Relaxed surfaces of ScNbP (Pnma)

Miller indices refer to the conventional cell with roughly a = 6.9 Å, b = 3.6 Å, c = 8.3 Å. A slab's termination, or an adsorbate's site, needn't be the most stable one. Unless it was free, the lattice is the bulk crystal's, which may come from another functional.

A (101) slab (8 Nb, 8 P and 8 Sc atoms), relaxed in r2SCAN:
24
Lattice="3.58 0 0 0 10.7921 0 0 0 24.2937" pbc="T T F"
P 0.895 8.48 7.518
Sc 2.685 10.429 7.652
Sc 0.895 5.556 7.979
Nb 2.685 3.002 8.458
P 0.895 1.186 8.952
Nb 2.685 7.622 9.105
P 2.685 5.163 10.02
Nb 0.895 9.533 9.962
Nb 0.895 3.41 10.44
Sc 2.685 0.879 11.067
Sc 0.895 6.588 11.482
P 2.685 8.711 11.565
P 0.895 2.081 12.729
Sc 2.685 4.204 12.811
Sc 0.895 9.913 13.227
Nb 2.685 7.382 13.854
Nb 2.685 1.259 14.332
P 0.895 5.63 14.273
Nb 0.895 3.17 15.189
P 2.685 9.606 15.342
Nb 0.895 7.79 15.836
Sc 2.685 5.236 16.315
Sc 0.895 0.363 16.641
P 2.685 2.312 16.775

A (001) slab (8 Nb, 8 P and 8 Sc atoms), relaxed in r2SCAN:
24
Lattice="3.58 0 0 0 6.9193 0 0 0 30.0424" pbc="T T F"
Sc 2.685 6.711 7.584
P 0.895 1.699 7.821
Nb 0.895 4.342 8.287
Nb 2.685 2.562 9.317
P 2.685 5.148 9.929
Sc 0.895 0.251 10.209
Sc 0.895 3.748 11.566
P 2.685 1.691 11.788
Nb 2.685 5.993 12.479
Nb 0.895 0.922 13.424
P 0.895 5.252 14.131
Sc 2.685 3.197 14.312
Sc 2.685 6.657 15.73
P 0.895 1.793 15.912
Nb 0.895 4.382 16.619
Nb 2.685 2.533 17.563
P 2.685 5.151 18.255
Sc 0.895 0.289 18.476
Sc 0.895 3.711 19.834
P 2.685 1.689 20.114
Nb 2.685 6.022 20.725
Nb 0.895 0.882 21.756
P 0.895 5.158 22.222
Sc 2.685 3.251 22.458

A (210) slab (20 Nb, 20 P and 20 Sc atoms), relaxed in r2SCAN:
60
Lattice="8.2821 0 0 0 9.9569 0 0 0 26.1743" pbc="T T F"
P 3.052 2.892 7.495
P 1.089 7.87 7.495
Sc 2.659 0.191 7.821
Sc 1.482 5.17 7.821
Nb 0.486 2.321 8.133
Nb 3.655 7.299 8.133
Nb 4.533 4.904 8.235
Nb 7.89 9.883 8.235
Sc 5.453 1.942 8.589
Sc 6.97 6.921 8.589
P 7.07 4.199 8.659
P 5.353 9.177 8.659
P 1.209 0.59 10.01
P 2.932 5.568 10.01
Sc 2.76 2.838 10.178
Sc 1.381 7.817 10.178
Nb 7.801 2.385 10.623
Nb 0.455 4.96 10.565
Nb 4.622 7.364 10.623
Nb 3.686 9.938 10.565
Sc 5.508 4.525 11.026
Sc 6.916 9.504 11.026
P 5.312 1.802 11.258
P 7.112 6.781 11.258
P 1.165 3.167 12.431
P 2.976 8.145 12.431
Sc 1.364 0.447 12.69
Sc 2.777 5.426 12.69
Nb 3.665 2.57 13.042
Nb 0.476 7.549 13.042
Nb 4.617 0.004 13.132
Nb 7.807 4.982 13.132
Sc 6.919 2.127 13.484
Sc 5.505 7.106 13.484
P 5.306 4.386 13.743
P 7.117 9.364 13.743
P 2.97 0.772 14.917
P 1.171 5.75 14.917
Sc 1.367 3.027 15.148
Sc 2.775 8.006 15.148
Nb 0.481 0.189 15.551
Nb 4.596 2.593 15.609
Nb 3.66 5.168 15.551
Nb 7.827 7.572 15.609
Sc 6.901 4.714 15.996
Sc 5.522 9.693 15.996
P 7.073 1.985 16.165
P 5.35 6.963 16.165
P 2.929 3.354 17.515
P 1.212 8.333 17.515
Sc 2.829 0.632 17.586
Sc 1.312 5.611 17.586
Nb 0.392 2.649 17.939
Nb 3.749 7.627 17.939
Nb 7.796 0.254 18.041
Nb 4.627 5.232 18.041
Sc 5.623 2.383 18.354
Sc 6.801 7.361 18.354
P 7.193 4.661 18.679
P 5.23 9.639 18.679

A (102) slab (12 Nb, 12 P and 12 Sc atoms), relaxed in r2SCAN with the first 14 atoms held:
36
Lattice="3.58 0 0 0 16.1276 0 0 0 25.1286" pbc="T T F"
Nb 0.895 12.867 10.572
Sc 0.895 3.787 11.003
Nb 2.685 6.192 11.403
Nb 0.895 8.252 11.546
Sc 2.685 10.657 11.946
Nb 2.685 1.577 12.377
Sc 2.685 14.356 12.503
P 2.685 4.17 13.099
P 0.895 12.328 13.155
P 2.685 8.053 13.347
P 0.895 0.084 13.404
Sc 0.895 6.025 14
Nb 0.895 2.677 14.125
Sc 0.895 9.724 14.557
Sc 0.895 14.098 7.613
Nb 2.685 0.354 7.907
Nb 0.895 2.287 8.006
Sc 2.685 4.654 8.518
Nb 2.685 11.851 8.83
Sc 2.685 8.456 9.121
P 0.895 6.409 9.591
P 2.685 14.401 9.598
P 2.685 2.105 9.816
P 0.895 10.29 9.871
Sc 0.895 0.1 10.452
Nb 2.685 12.102 14.926
Nb 0.895 14.181 15.13
Sc 2.685 0.503 15.684
Nb 2.685 7.562 15.907
Sc 2.685 4.073 16.23
P 0.895 2.161 16.599
P 2.685 10.093 16.638
P 0.895 6.066 16.783
P 2.685 13.879 16.894
Sc 0.895 11.987 17.395
Nb 0.895 8.565 17.658
